Relaxed surfaces of BrB3Na4H12 (P2/c)

Miller indices refer to the conventional cell with roughly a = 6.0 Å, b = 11.7 Å, c = 6.0 Å, beta = 90.0°. A slab's termination, or an adsorbate's site, needn't be the most stable one. Unless it was free, the lattice is the bulk crystal's, which may come from another functional.

A (100) slab (12 B, 4 Br, 48 H and 16 Na atoms), relaxed in r2SCAN+rVV10 with the first 40 atoms held:
80
Lattice="5.9609 0 0 0 11.6619 0 0 0 25.2329" pbc="T T F"
H 3.747 3.689 10.438
H 5.156 5.091 10.4
H 2.176 6.571 10.4
H 0.767 7.973 10.438
Br 1.49 1.44 11.123
Na 4.471 1.501 11.123
Na 1.49 4.395 11.123
B 4.471 4.39 11.123
B 1.49 7.272 11.123
Na 4.471 7.267 11.123
Na 1.49 10.161 11.123
Br 4.471 10.222 11.123
H 5.194 3.689 11.809
H 3.785 5.091 11.847
H 0.804 6.571 11.847
H 2.214 7.973 11.809
H 5.171 0.777 13.399
H 3.757 2.18 13.407
H 0.806 3.665 13.386
H 2.212 5.069 13.428
H 5.192 6.592 13.428
H 3.786 7.997 13.386
H 0.777 9.482 13.407
H 2.191 10.885 13.399
Na 1.489 1.45 14.112
B 4.469 1.478 14.112
B 1.489 4.366 14.112
Na 4.469 4.382 14.112
Na 1.489 7.28 14.112
B 4.469 7.296 14.112
B 1.489 10.184 14.112
Na 4.469 10.212 14.112
H 3.767 0.777 14.824
H 5.18 2.18 14.816
H 2.171 3.665 14.837
H 0.765 5.069 14.795
H 3.746 6.592 14.795
H 5.152 7.997 14.837
H 2.2 9.482 14.816
H 0.786 10.885 14.824
H 0.771 3.671 7.328
H 2.197 5.06 7.34
H 5.177 6.602 7.34
H 3.752 7.991 7.328
H 5.189 0.757 7.418
H 3.799 2.176 7.407
H 0.819 9.486 7.407
H 2.209 10.905 7.418
B 1.475 4.368 8.045
B 4.455 7.293 8.045
B 4.492 1.47 8.127
B 1.511 10.191 8.127
Na 1.499 1.455 8.191
Na 4.462 4.378 8.194
Na 1.481 7.284 8.194
Na 4.48 10.207 8.191
H 3.779 0.784 8.848
H 5.204 2.164 8.844
H 2.157 3.669 8.782
H 0.773 5.077 8.754
H 3.754 6.585 8.754
H 5.137 7.993 8.782
H 2.223 9.498 8.844
H 0.798 10.878 8.848
H 5.132 5.089 16.43
H 2.151 6.573 16.43
H 3.739 3.69 16.477
H 0.759 7.972 16.477
Na 4.484 1.498 17.008
Na 1.464 4.398 17.028
Na 4.444 7.264 17.028
Na 1.504 10.164 17.008
Br 1.501 1.438 17.135
Br 4.481 10.224 17.135
B 4.458 4.39 17.175
B 1.478 7.272 17.175
H 5.192 3.693 17.861
H 3.773 5.087 17.91
H 0.793 6.575 17.91
H 2.211 7.969 17.861

A (001) slab (12 B, 4 Br, 48 H and 16 Na atoms), relaxed in r2SCAN+rVV10:
80
Lattice="5.9762 0 0 0 11.6619 0 0 0 25.2093" pbc="T T F"
H 2.279 3.664 7.338
H 3.68 5.078 7.288
H 0.704 6.596 7.342
H 5.251 7.979 7.333
H 2.309 9.473 7.418
H 3.686 10.905 7.453
B 3.005 4.371 8.021
B 5.955 7.281 8.05
Br 0.026 1.439 8.086
B 2.984 10.184 8.148
Na 3.005 1.451 8.233
Na 0.027 4.401 8.181
Na 2.976 7.279 8.206
Na 5.959 10.159 8.216
H 3.732 3.678 8.72
H 2.324 5.063 8.767
H 5.253 6.568 8.754
H 0.66 7.978 8.789
H 3.692 9.495 8.874
H 2.253 10.863 8.859
H 3.717 0.781 10.429
H 2.305 2.191 10.407
H 5.288 3.699 10.384
H 0.73 5.094 10.414
H 3.663 6.583 10.397
H 2.245 7.98 10.438
Na 0.013 1.498 11.064
B 3.003 1.487 11.124
B 0.006 4.396 11.104
Na 2.998 4.384 11.08
B 2.976 7.285 11.121
Na 5.965 7.269 11.089
Na 2.981 10.208 11.111
Br 5.972 10.215 11.157
H 2.282 0.789 11.819
H 3.703 2.189 11.837
H 0.691 3.691 11.823
H 5.267 5.1 11.794
H 2.3 6.58 11.849
H 3.701 7.992 11.797
H 2.272 3.67 13.412
H 3.673 5.081 13.361
H 0.706 6.562 13.415
H 5.282 7.971 13.387
H 2.269 9.473 13.373
H 3.691 10.873 13.391
Br 0.001 1.447 14.053
Na 2.992 1.454 14.098
Na 0.008 4.393 14.12
B 2.997 4.377 14.088
Na 2.975 7.278 14.13
B 5.967 7.266 14.105
B 2.97 10.174 14.085
Na 5.96 10.164 14.146
H 3.728 3.682 14.771
H 2.309 5.078 14.812
H 5.242 6.568 14.795
H 0.685 7.963 14.826
H 3.668 9.471 14.803
H 2.256 10.881 14.78
H 2.28 2.167 16.335
H 3.72 0.799 16.35
H 5.313 3.684 16.42
H 3.649 6.599 16.442
H 0.72 5.094 16.456
H 2.241 7.983 16.489
Na 0.014 1.503 16.993
Na 2.996 4.383 17.003
Na 5.946 7.261 17.029
Na 2.968 10.211 16.976
B 2.988 1.478 17.061
Br 5.947 10.223 17.123
B 0.018 4.381 17.159
B 2.968 7.291 17.188
H 2.287 0.757 17.756
H 3.664 2.189 17.791
H 0.722 3.683 17.876
H 5.269 5.066 17.867
H 2.293 6.584 17.921
H 3.694 7.998 17.872

A (010) slab (6 B, 2 Br, 24 H and 8 Na atoms), relaxed in r2SCAN+rVV10:
40
Lattice="5.9609 0 0 0.0034 5.9762 0 0 0 24.9286" pbc="T T F"
H 3.764 2.287 7.376
H 5.181 3.69 7.376
Br 1.49 0 7.994
B 4.472 2.988 8.083
Na 4.471 0 8.178
Na 1.492 2.988 8.166
H 5.172 2.28 8.801
H 3.772 3.696 8.801
H 3.744 0.681 10.333
H 2.175 2.262 10.312
H 0.809 3.714 10.312
H 5.201 5.295 10.333
Na 1.49 0 10.99
B 4.471 0 11.035
B 1.492 2.988 11.013
Na 4.472 2.988 10.999
H 5.152 0.727 11.735
H 0.768 2.304 11.714
H 2.216 3.672 11.714
H 3.792 5.249 11.735
H 2.172 0.727 13.194
H 3.748 2.304 13.215
H 5.197 3.672 13.215
H 0.812 5.249 13.194
B 1.49 0 13.894
Na 4.471 0 13.938
Na 1.492 2.988 13.929
B 4.472 2.988 13.915
H 0.763 0.681 14.596
H 5.155 2.262 14.616
H 3.79 3.714 14.616
H 2.221 5.295 14.596
H 2.192 2.28 16.128
H 0.792 3.696 16.128
Na 1.49 0 16.75
B 1.492 2.988 16.845
Na 4.472 2.988 16.762
Br 4.471 0 16.934
H 0.783 2.287 17.553
H 2.2 3.69 17.553

A (011) slab (12 B, 4 Br, 48 H and 16 Na atoms), relaxed in r2SCAN+rVV10:
80
Lattice="5.9762 0 0 -0.0034 13.097 0 0 0 28.6325" pbc="T T F"
H 3.917 8.573 7.555
H 2.441 7.311 8.016
B 3.11 8.258 8.417
Na 0.058 8.196 8.549
H 5.295 5.938 8.652
H 2.383 9.218 8.657
H 0.689 4.662 9.316
H 3.7 7.933 9.443
B 0.006 5.629 9.614
Na 3.002 5.728 9.751
H 0.732 6.555 9.947
H 3.686 3.408 10.032
H 5.264 5.376 10.57
H 2.269 2.188 10.702
B 2.976 3.14 10.99
Na 2.98 9.569 10.96
Br 5.972 9.745 10.951
Na 0 3.233 11.109
H 2.278 4.098 11.286
H 2.224 7.37 11.431
H 3.676 2.88 11.96
H 3.675 6.152 12.035
Na 5.961 7.12 12.318
Br 5.953 0.651 12.371
B 2.967 7.092 12.354
Na 2.958 0.741 12.49
H 3.551 11.449 12.481
H 3.675 8.048 12.62
H 0.703 4.863 12.742
H 2.303 6.798 13.328
H 2.245 10.148 13.256
H 5.262 3.63 13.397
B 2.949 11.115 13.494
Na -0.002 11.116 13.566
Na 2.983 4.541 13.679
B 5.969 4.577 13.691
H 2.244 12.033 13.882
H 5.269 5.53 13.98
H 5.282 8.813 13.989
H 2.22 2.268 14.262
H 3.753 10.829 14.37
H 0.691 4.284 14.644
H 0.704 7.567 14.653
H 3.729 1.064 14.75
B 0.004 8.52 14.942
Na 2.989 8.556 14.954
B 3.024 1.982 15.139
Na 5.975 1.981 15.066
H 0.711 9.467 15.235
H 3.67 6.299 15.304
H 3.728 2.949 15.377
H 5.269 8.234 15.89
H 2.298 5.049 16.013
Na 3.014 12.356 16.142
H 2.422 1.648 16.151
Na 0.012 5.977 16.315
B 3.006 6.005 16.278
Br 0.02 12.446 16.262
H 2.298 6.945 16.598
H 2.297 10.217 16.673
H 3.749 5.727 17.201
H 3.695 8.999 17.347
Na 5.973 9.864 17.524
B 2.996 9.957 17.642
Br 0 3.352 17.682
Na 2.993 3.528 17.672
H 3.703 10.909 17.931
H 0.709 7.721 18.062
H 2.286 9.689 18.6
H 5.241 6.542 18.686
Na 2.971 7.369 18.882
B 5.967 7.468 19.019
H 2.272 5.164 19.189
H 5.284 8.435 19.316
H 3.59 3.879 19.975
H 0.678 7.159 19.98
Na 5.915 4.901 20.084
B 2.863 4.839 20.215
H 3.532 5.786 20.616
H 2.056 4.524 21.077

A (010) slab (6 B, 2 Br, 24 H and 8 Na atoms), relaxed in r2SCAN+rVV10:
40
Lattice="5.9609 0 0 0.0034 5.9762 0 0 0 25.0015" pbc="T T F"
H 2.171 0.72 7.342
H 0.813 5.256 7.342
H 3.743 2.318 7.37
H 5.202 3.659 7.37
B 1.49 0 8.05
B 4.472 2.988 8.08
Na 4.471 0 8.158
Na 1.492 2.988 8.186
H 0.772 0.68 8.769
H 5.141 2.26 8.799
H 3.804 3.716 8.799
H 2.212 5.296 8.769
H 2.204 2.284 10.332
H 0.78 3.692 10.332
Na 1.49 0 10.97
B 1.492 2.988 11.034
Na 4.472 2.988 11.028
Br 4.471 0 11.079
H 0.79 2.276 11.733
H 2.194 3.7 11.733
H 3.77 2.276 13.269
H 5.175 3.7 13.269
Br 1.49 0 13.923
Na 4.471 0 14.031
Na 1.492 2.988 13.974
B 4.472 2.988 13.968
H 5.184 2.284 14.67
H 3.76 3.692 14.67
H 3.752 0.68 16.232
H 2.161 2.26 16.202
H 0.823 3.716 16.202
H 5.192 5.296 16.232
Na 1.49 0 16.843
Na 4.472 2.988 16.816
B 1.492 2.988 16.921
B 4.471 0 16.951
H 0.763 2.318 17.631
H 2.221 3.659 17.631
H 5.152 0.72 17.66
H 3.793 5.256 17.66

A (011) slab (12 B, 4 Br, 48 H and 16 Na atoms), relaxed in r2SCAN+rVV10:
80
Lattice="5.9762 0 0 -0.0034 13.097 0 0 0 25.9696" pbc="T T F"
H 2.132 4.649 7.419
H 3.533 3.296 7.876
B 2.972 4.322 8.247
Br 0.112 10.885 8.312
H 3.776 5.236 8.378
Na 0.035 4.313 8.465
H 0.686 2.104 8.641
Na 3.092 10.839 8.562
H 3.711 8.649 8.781
H 5.196 0.933 9.275
H 2.427 4.122 9.329
H 2.277 7.454 9.428
B 5.961 1.823 9.602
Na 3.001 1.953 9.753
B 3.029 8.358 9.752
Na 0.046 8.47 9.83
H 5.413 6.122 9.925
H 2.458 12.696 9.909
H 5.319 2.795 9.978
H 2.367 9.317 10.128
H 0.691 1.469 10.534
H 0.782 4.873 10.709
H 3.756 8.015 10.674
H 3.799 11.453 10.722
Na 0.037 12.367 10.832
B 0.036 5.807 10.946
Na 3.017 5.783 10.895
B 3.057 12.398 10.938
H 3.727 0.248 11.316
H 0.692 6.75 11.346
H 3.691 3.523 11.4
H 5.212 5.48 11.805
H 2.25 12.088 11.801
H 2.251 2.3 12.024
Na 0.005 3.223 12.301
B 2.982 3.223 12.344
Br 0.01 9.815 12.397
Na 3.011 9.773 12.371
H 2.305 4.183 12.666
H 2.292 7.498 12.691
H 3.684 2.886 13.279
H 3.672 6.201 13.304
Na 2.965 0.611 13.598
Br 5.967 0.569 13.572
B 2.994 7.161 13.625
Na 5.971 7.161 13.669
H 3.726 8.084 13.946
H 0.764 4.904 14.164
H 3.723 11.393 14.169
H 5.285 3.634 14.624
H 2.285 6.861 14.57
H 2.249 10.136 14.654
B 5.94 4.577 15.024
B 2.915 11.083 15.032
Na 2.959 4.601 15.074
Na 5.936 11.115 15.138
H 2.173 12.028 15.247
H 2.22 2.369 15.296
H 5.195 5.511 15.261
H 5.285 8.915 15.435
H 3.61 1.067 15.841
H 0.563 4.262 16.044
H 0.657 7.589 15.991
Na 5.93 1.914 16.139
H 3.514 10.785 16.06
B 2.947 2.026 16.218
Na 2.976 8.431 16.216
B 0.015 8.561 16.368
H 3.7 2.93 16.542
H 3.549 6.262 16.641
H 0.781 9.451 16.695
H 2.265 1.735 17.189
H 5.29 8.28 17.328
Na 2.881 12.642 17.408
Na 5.941 6.071 17.504
H 2.2 5.148 17.592
B 3.004 6.062 17.723
Br 5.861 12.596 17.658
H 2.443 7.088 18.094
H 3.844 5.735 18.55

A (100) slab (18 B, 6 Br, 72 H and 24 Na atoms), relaxed in r2SCAN+rVV10 with the first 52 atoms held:
120
Lattice="5.9609 0 0 0 11.6619 0 0 0 31.2092" pbc="T T F"
H 5.194 3.689 11.809
H 3.785 5.091 11.847
H 0.804 6.571 11.847
H 2.214 7.973 11.809
H 5.171 0.777 13.399
H 3.757 2.18 13.407
H 0.806 3.665 13.386
H 2.212 5.069 13.428
H 5.192 6.592 13.428
H 3.786 7.997 13.386
H 0.777 9.482 13.407
H 2.191 10.885 13.399
Na 1.489 1.45 14.112
B 4.469 1.478 14.112
B 1.489 4.366 14.112
Na 4.469 4.382 14.112
Na 1.489 7.28 14.112
B 4.469 7.296 14.112
B 1.489 10.184 14.112
Na 4.469 10.212 14.112
H 3.767 0.777 14.824
H 5.18 2.18 14.816
H 2.171 3.665 14.837
H 0.765 5.069 14.795
H 3.746 6.592 14.795
H 5.152 7.997 14.837
H 2.2 9.482 14.816
H 0.786 10.885 14.824
H 3.744 3.689 16.415
H 5.153 5.091 16.376
H 2.173 6.571 16.376
H 0.763 7.973 16.415
Br 1.487 1.44 17.1
Na 4.467 1.501 17.1
Na 1.487 4.395 17.1
B 4.467 4.39 17.1
B 1.487 7.272 17.1
Na 4.467 7.267 17.1
Na 1.487 10.161 17.1
Br 4.467 10.222 17.1
H 5.191 3.689 17.785
H 3.782 5.091 17.823
H 0.801 6.571 17.823
H 2.21 7.973 17.785
H 5.168 0.777 19.376
H 3.754 2.18 19.384
H 0.803 3.665 19.362
H 2.209 5.069 19.404
H 5.189 6.592 19.404
H 3.783 7.997 19.362
H 0.774 9.482 19.384
H 2.188 10.885 19.376
H 0.773 3.666 7.323
H 2.197 5.057 7.334
H 5.177 6.605 7.334
H 3.754 7.996 7.323
H 5.197 0.753 7.428
H 3.807 2.172 7.416
H 0.826 9.49 7.416
H 2.217 10.909 7.428
B 1.476 4.366 8.039
B 4.456 7.296 8.039
B 4.501 1.468 8.136
B 1.52 10.194 8.136
Na 1.506 1.455 8.208
Na 4.464 4.378 8.197
Na 1.484 7.283 8.197
Na 4.487 10.207 8.208
H 0.773 5.075 8.747
H 3.753 6.587 8.747
H 2.159 3.668 8.777
H 5.139 7.994 8.777
H 3.788 0.782 8.859
H 5.213 2.163 8.851
H 2.233 9.499 8.851
H 0.808 10.88 8.859
H 3.746 3.691 10.437
H 5.159 5.093 10.402
H 2.179 6.569 10.402
H 0.765 7.97 10.437
Br 1.503 1.447 11.147
Na 4.482 1.496 11.117
Na 1.489 4.394 11.1
B 4.471 4.391 11.124
B 1.491 7.271 11.124
Na 4.47 7.268 11.1
Na 1.502 10.166 11.117
Br 4.483 10.215 11.147
Na 1.488 1.449 20.123
B 4.466 1.479 20.085
B 1.485 4.367 20.087
Na 4.461 4.382 20.11
Na 1.481 7.28 20.11
B 4.465 7.295 20.087
B 1.486 10.183 20.085
Na 4.469 10.213 20.123
H 3.765 0.778 20.797
H 5.179 2.184 20.786
H 2.169 3.667 20.812
H 0.759 5.07 20.769
H 3.739 6.592 20.769
H 5.15 7.995 20.812
H 2.199 9.478 20.786
H 0.784 10.884 20.797
H 5.129 5.089 22.414
H 2.148 6.573 22.414
H 3.735 3.69 22.46
H 0.754 7.972 22.46
Na 4.483 1.5 22.983
Na 1.461 4.397 23.003
Na 4.441 7.265 23.003
Na 1.502 10.162 22.983
Br 1.499 1.438 23.125
Br 4.48 10.224 23.125
B 4.454 4.389 23.159
B 1.474 7.273 23.159
H 5.187 3.692 23.844
H 2.207 7.97 23.844
H 3.77 5.087 23.894
H 0.79 6.575 23.894

A (001) slab (18 B, 6 Br, 72 H and 24 Na atoms), relaxed in r2SCAN+rVV10 with the first 52 atoms held:
120
Lattice="5.9762 0 0 0 11.6619 0 0 0 31.1702" pbc="T T F"
H 2.275 0.777 11.816
H 3.691 2.18 11.826
H 0.684 3.689 11.838
H 5.252 5.091 11.8
H 2.303 6.592 11.838
H 3.712 7.997 11.797
H 2.261 3.665 13.412
H 3.67 5.069 13.372
H 0.721 6.571 13.41
H 5.289 7.973 13.371
H 2.282 9.482 13.383
H 3.698 10.885 13.393
Br 5.974 1.44 14.095
Na 2.986 1.45 14.095
B 2.986 4.366 14.095
Na 5.974 4.395 14.095
Na 2.986 7.28 14.095
B 5.974 7.272 14.095
B 2.986 10.184 14.095
Na 5.974 10.161 14.095
H 3.711 3.665 14.778
H 2.301 5.069 14.818
H 5.25 6.571 14.78
H 0.682 7.973 14.819
H 3.689 9.482 14.807
H 2.273 10.885 14.797
H 3.696 0.777 16.373
H 2.28 2.18 16.363
H 5.287 3.689 16.351
H 0.719 5.091 16.39
H 3.668 6.592 16.352
H 2.259 7.997 16.392
B 2.984 1.478 17.075
Na 5.972 1.501 17.075
Na 2.984 4.382 17.075
B 5.972 4.39 17.075
B 2.984 7.296 17.075
Na 5.972 7.267 17.075
Na 2.984 10.212 17.075
Br 5.972 10.222 17.075
H 2.271 0.777 17.777
H 3.688 2.18 17.787
H 0.681 3.689 17.799
H 5.248 5.091 17.761
H 2.3 6.592 17.798
H 3.709 7.997 17.758
H 3.667 5.069 19.333
H 5.286 7.973 19.332
H 2.278 9.482 19.344
H 2.257 3.665 19.373
H 0.718 6.571 19.37
H 3.695 10.885 19.354
H 2.274 3.664 7.347
H 3.676 5.078 7.297
H 0.71 6.594 7.34
H 5.254 7.974 7.332
H 2.311 9.47 7.407
H 3.685 10.905 7.44
B 3 4.371 8.03
B 5.96 7.277 8.048
Br 0.02 1.438 8.092
B 2.986 10.184 8.136
Na 2.999 1.449 8.231
Na 0.027 4.398 8.187
Na 2.981 7.28 8.205
Na 5.959 10.158 8.202
H 3.728 3.677 8.728
H 2.32 5.063 8.777
H 5.259 6.564 8.752
H 0.663 7.977 8.787
H 2.253 10.86 8.848
H 3.697 9.497 8.862
H 3.705 0.773 10.421
H 2.288 2.18 10.404
H 5.289 3.689 10.391
H 0.724 5.09 10.429
H 3.675 6.59 10.394
H 2.261 7.993 10.431
Na 0.006 1.494 11.081
B 2.99 1.477 11.118
Na 2.991 4.381 11.09
B 5.975 4.389 11.115
B 2.987 7.294 11.115
Na 5.971 7.269 11.091
Na 2.985 10.21 11.109
Br 5.975 10.216 11.14
Br 5.971 1.446 20.03
Na 2.985 1.452 20.061
B 2.982 4.368 20.055
Na 5.974 4.393 20.08
Na 2.978 7.281 20.08
B 5.971 7.273 20.055
B 2.98 10.185 20.053
Na 5.964 10.168 20.089
H 3.709 3.669 20.739
H 5.245 6.572 20.741
H 2.265 10.889 20.749
H 2.295 5.072 20.776
H 0.681 7.972 20.779
H 3.681 9.482 20.766
H 3.716 0.802 22.323
H 2.272 2.164 22.308
H 5.306 3.685 22.383
H 0.71 5.098 22.418
H 3.65 6.599 22.393
H 2.242 7.985 22.442
Na 2.971 10.213 22.939
Na 0.01 1.504 22.968
B 2.984 1.478 23.034
Na 2.988 4.382 22.966
Na 5.943 7.264 22.983
B 0.009 4.384 23.122
B 2.969 7.291 23.14
Br 5.949 10.223 23.078
H 2.285 0.756 23.73
H 3.658 2.192 23.763
H 0.716 3.688 23.838
H 5.26 5.068 23.83
H 3.696 7.997 23.824
H 2.294 6.584 23.874
